Relaxed point defects in InAlCs2Te4 (C2)

Each is one defect in a periodic cell, named by the atoms that it adds and removes. Nearby atoms may have rearranged, and its site needn't be the most stable one. Unless it was free, the lattice is the bulk crystal's, which may come from another functional.

Sb in place of one Te atom (Al6Cs12In6SbTe23, charge +1), relaxed in r2SCAN+rVV10:
48
Lattice="0 13.1136 0 5.8322 0 -12.2988 -12.3702 6.5568 0.0253" pbc="T T T"
In -2.372 13.005 -12.26
In -6.449 6.542 -12.237
Te -0.456 8.446 -11.488
Te -4.47 14.637 -11.371
Te 3.879 1.632 -11.251
Te -1.969 11.589 -9.883
Te -5.831 18.23 -9.904
Te 1.509 5.07 -9.735
Al -7.887 6.639 -9.174
Al 0.059 7.356 -9.201
Cs -3.988 8.39 -9.16
Al -3.954 13.203 -9.222
Cs 0.259 14.57 -9.219
Cs -7.893 14.917 -9.204
Sb -1.25 5.044 -8.747
Te 2.507 11.575 -8.541
Te -5.994 11.671 -8.476
Te -3.348 14.755 -7.168
Te -7.396 8.101 -7.035
Te 0.941 8.372 -7.005
In -0.926 6.355 -6.199
In 2.884 13.008 -6.177
In -5.378 13.105 -6.152
Cs -9.444 11.305 -6.08
Cs -5.573 4.727 -6.043
Cs -1.424 11.347 -6.02
Te -3.169 7.799 -5.279
Te 0.78 1.457 -5.235
Te -7.489 14.596 -5.121
Te -4.76 11.608 -3.878
Te -0.544 4.997 -3.771
Te -8.949 18.131 -3.829
Cs -6.73 8.292 -3.187
Al 1.439 0.03 -3.1
Al -2.622 6.457 -3.054
Cs -2.615 14.86 -3.052
Al -6.757 13.136 -3.04
Cs -10.892 14.84 -2.976
Te -4.697 4.978 -2.282
Te -8.71 11.538 -2.277
Te -0.516 11.575 -2.225
Te -10.23 8.082 -1.013
Te -6.129 14.602 -0.926
Te -2.108 7.867 -0.839
Cs -8.296 4.759 -0.09
Cs -3.89 11.417 -0.108
In -4.408 6.533 0.004
Cs -12.14 11.293 -0.022

Sb in place of one Te atom (Al16Cs32In16SbTe63, charge -1), relaxed in r2SCAN+rVV10:
128
Lattice="5.8322 -13.1136 -12.2988 5.8322 13.1136 -12.2988 13.5775 -13.1136 6.1157" pbc="T T T"
Te 12.188 -1.526 -22.32
Al 10.229 0.146 -21.434
Te 14.933 -5.009 -19.429
Sb 10.864 1.718 -19.422
Cs 16.999 -8.33 -18.458
In 12.87 -6.624 -18.46
Cs 12.753 -1.695 -18.485
In 8.89 0.075 -18.459
Te 23.156 -11.58 -17.565
Te 10.797 -5.027 -17.485
Te 13.412 -8.077 -16.135
Te 21.661 -8.067 -16.147
Te 9.23 -1.554 -16.115
Cs 11.381 1.713 -15.488
Al 15.536 -13.055 -15.397
Cs 11.407 -11.384 -15.375
Al 11.418 -6.504 -15.385
Al 19.667 -6.499 -15.404
Cs 7.289 -4.804 -15.372
Cs 15.537 -4.813 -15.404
Cs 7.295 8.291 -15.378
Cs 19.789 -11.409 -15.325
Te 17.684 -8.082 -14.652
Te 13.555 -1.51 -14.653
Te 21.825 -14.63 -14.624
Te 9.424 -8.071 -14.635
Te 9.431 5.034 -14.634
Te 7.9 -11.59 -13.285
Te 16.15 -11.572 -13.299
Te 12.043 -5.028 -13.282
Te 20.264 -5.011 -13.299
Te 7.881 1.521 -13.272
Cs 18.286 -14.867 -12.335
In 14.083 -13.176 -12.32
Cs 22.243 -8.377 -12.3
Cs 14.078 -8.326 -12.314
In 9.962 -6.625 -12.309
In 18.198 -6.624 -12.328
Cs 9.958 -1.752 -12.344
Cs 18.192 -1.763 -12.322
In 14.08 -0.073 -12.321
Cs 5.836 4.781 -12.3
In 9.955 6.48 -12.309
Te 16.134 -18.133 -11.36
Te 7.897 -5.004 -11.352
Te 16.122 -5.017 -11.361
Te 12.007 1.535 -11.356
Te 12.003 -11.581 -11.343
Te 20.181 -11.632 -11.334
Te 7.887 8.088 -11.339
Te 14.619 -14.629 -9.999
Te 10.485 -8.079 -9.987
Te 18.73 -8.057 -9.995
Te 6.358 -1.522 -9.962
Te 14.613 -1.51 -9.984
Te 10.497 5.04 -9.978
Al 16.737 -19.616 -9.252
Al 20.842 -13.1 -9.272
Cs 16.777 -11.386 -9.263
Cs 8.501 1.725 -9.252
Cs 12.62 -17.932 -9.245
Al 12.623 -13.064 -9.242
Cs 8.42 -11.408 -9.202
Al 8.499 -6.488 -9.242
Al 16.741 -6.489 -9.25
Cs 4.376 -4.83 -9.217
Cs 12.617 -4.814 -9.242
Al 12.618 0.062 -9.245
Al 8.503 6.614 -9.233
Te 14.74 -21.182 -8.505
Te 18.836 -14.659 -8.475
Te 10.634 -14.632 -8.482
Te 6.514 -8.059 -8.505
Te 14.75 -8.068 -8.502
Te 10.625 -1.513 -8.495
Te 18.876 -1.53 -8.54
Te 6.508 5.043 -8.489
Te 17.358 -18.143 -7.146
Te 13.252 -11.584 -7.141
Te 9.113 -5.021 -7.124
Te 17.358 -5.014 -7.143
Te 4.983 1.534 -7.119
Te 13.233 1.54 -7.14
Cs 19.399 -21.466 -6.175
In 15.285 -19.747 -6.173
Cs 15.289 -14.881 -6.181
In 11.174 -13.185 -6.159
In 19.399 -13.193 -6.182
Cs 11.155 -8.33 -6.176
In 7.036 -6.642 -6.168
In 15.288 -6.623 -6.175
Cs 7.04 -1.769 -6.157
In 11.169 -0.068 -6.166
In 19.38 -0.078 -6.19
Cs 15.322 -1.743 -6.101
Te 13.208 -18.134 -5.212
Te 9.12 -11.572 -5.18
Te 17.322 -11.583 -5.204
Te 4.963 -5.034 -5.192
Te 13.21 -5.024 -5.208
Te 9.078 1.527 -5.209
Te 11.722 -14.632 -3.831
Te 7.585 -8.067 -3.831
Te 15.826 -8.066 -3.848
Te 3.458 -1.517 -3.832
Te 11.706 -1.502 -3.836
Al 9.725 -13.059 -3.088
Al 17.946 -13.063 -3.107
Cs 13.822 -11.379 -3.105
Al 5.587 -6.505 -3.086
Al 13.825 -6.503 -3.102
Cs 9.71 -4.813 -3.093
Cs 17.948 -4.777 -3.107
Te 15.955 -14.638 -2.359
Te 11.831 -8.073 -2.352
Te 7.713 -1.516 -2.344
Te 10.332 -11.582 -0.976
Te 6.193 -5.019 -0.978
Te 14.444 -5.022 -1.004
In 16.486 -13.186 -0.035
Cs 8.241 -8.335 -0.027
Cs 16.491 -8.318 -0.034
In 12.378 -6.627 -0.025
Cs 4.083 -1.754 0.014
Te 14.416 -11.577 0.93
Te 12.904 -8.069 2.307
Al 15.03 -13.067 3.036
Cs 10.914 -11.386 3.075

Sb in place of one Te atom (Al16Cs32In16SbTe63, atomic moments summing to 0.4 μB), relaxed in r2SCAN+rVV10:
128
Lattice="5.8322 -13.1136 -12.2988 5.8322 13.1136 -12.2988 13.5775 -13.1136 6.1157" pbc="T T T"
Te 12.255 -1.531 -22.29
Al 10.277 0.051 -21.486
Te 14.942 -5.042 -19.422
Sb 10.987 1.647 -19.411
Cs 17.005 -8.335 -18.459
In 12.87 -6.657 -18.461
Cs 12.819 -1.874 -18.466
In 8.861 0.056 -18.463
Te 23.199 -11.568 -17.479
Te 10.786 -5.061 -17.499
Te 9.273 -1.499 -16.153
Te 13.417 -8.088 -16.129
Te 21.664 -8.067 -16.136
Al 15.538 -13.067 -15.409
Cs 11.421 -11.388 -15.4
Cs 19.663 -11.396 -15.415
Al 11.413 -6.525 -15.388
Al 19.667 -6.498 -15.395
Cs 15.552 -4.835 -15.383
Al 15.477 0.032 -15.437
Cs 11.393 1.743 -15.322
Te 13.512 -1.548 -14.654
Te 21.844 -14.618 -14.629
Te 9.421 -8.09 -14.631
Te 17.687 -8.08 -14.641
Te 9.415 5.04 -14.636
Te 7.909 -11.58 -13.292
Te 16.155 -11.586 -13.307
Te 12.032 -5.036 -13.291
Te 20.259 -4.999 -13.298
Te 7.878 1.541 -13.292
Cs 18.26 -14.877 -12.351
In 14.09 -13.199 -12.334
Cs 14.09 -8.328 -12.31
Cs 22.256 -8.284 -12.298
In 9.96 -6.636 -12.313
In 18.195 -6.616 -12.323
Cs 9.925 -1.768 -12.336
Cs 18.175 -1.75 -12.342
In 14.062 -0.087 -12.339
In 9.964 6.479 -12.311
In 5.842 13.048 -12.293
Te 16.137 -18.128 -11.353
Te 12.014 -11.593 -11.366
Te 20.241 -11.57 -11.393
Te 16.122 -5.015 -11.355
Te 11.998 1.524 -11.353
Te 7.885 -5.027 -11.347
Te 7.891 8.084 -11.343
Te 14.628 -14.632 -10
Te 10.517 -8.059 -9.976
Te 18.733 -8.062 -9.999
Te 6.355 -1.513 -9.996
Te 14.627 -1.509 -10.003
Te 10.496 5.034 -9.983
Cs 12.64 -17.949 -9.253
Cs 20.871 -17.928 -9.272
Al 12.617 -13.08 -9.263
Al 20.859 -13.054 -9.297
Cs 8.548 -11.371 -9.318
Cs 16.736 -11.371 -9.268
Cs 20.859 -4.811 -9.262
Al 12.623 0.047 -9.252
Cs 8.492 1.727 -9.257
Al 16.747 -19.61 -9.249
Al 8.511 -6.5 -9.243
Al 16.739 -6.495 -9.249
Cs 4.384 -4.816 -9.224
Cs 12.635 -4.806 -9.234
Al 8.498 6.602 -9.238
Te 14.762 -21.188 -8.489
Te 10.63 -14.666 -8.534
Te 18.866 -14.628 -8.533
Te 6.518 -8.085 -8.51
Te 14.75 -8.07 -8.498
Te 10.626 -1.523 -8.51
Te 18.868 -1.512 -8.507
Te 6.504 5.03 -8.499
Te 13.178 -11.581 -7.153
Te 17.359 -18.125 -7.148
Te 9.106 -5.039 -7.123
Te 17.353 -5.01 -7.149
Te 4.979 1.53 -7.135
Te 13.241 1.525 -7.147
Cs 19.399 -21.433 -6.201
In 15.297 -19.736 -6.167
Cs 15.267 -14.878 -6.187
In 11.11 -13.212 -6.209
In 19.39 -13.181 -6.208
Cs 19.39 -8.327 -6.194
In 7.035 -6.661 -6.168
In 15.285 -6.624 -6.175
Cs 7.027 -1.785 -6.181
In 11.163 -0.082 -6.183
Cs 11.121 -8.345 -6.147
Cs 15.301 -1.756 -6.14
Te 8.978 -11.649 -5.273
Te 13.216 -18.138 -5.202
Te 17.313 -11.582 -5.227
Te 4.963 -5.049 -5.2
Te 13.205 -5.028 -5.212
Te 9.089 1.522 -5.217
Te 11.656 -14.633 -3.872
Te 15.821 -8.073 -3.853
Te 11.702 -1.524 -3.856
Te 7.578 -8.093 -3.837
Te 3.442 -1.516 -3.849
Al 17.939 -13.06 -3.126
Cs 13.812 -11.383 -3.12
Al 5.586 -6.52 -3.092
Al 13.826 -6.504 -3.106
Cs 9.715 -4.826 -3.1
Cs 17.95 -4.817 -3.131
Te 15.948 -14.635 -2.375
Te 7.717 -1.529 -2.36
Te 11.837 -8.074 -2.345
Te 10.268 -11.574 -1.056
Te 6.208 -5.037 -0.991
Te 14.447 -5.02 -1.01
In 16.478 -13.182 -0.053
Cs 8.256 -8.327 -0.01
Cs 16.463 -8.346 -0.047
In 12.377 -6.619 -0.027
Cs 4.125 -1.777 -0.049
Te 14.397 -11.586 0.92
Te 12.907 -8.068 2.298
Al 15.026 -13.061 3.027
Cs 10.908 -11.373 3.04
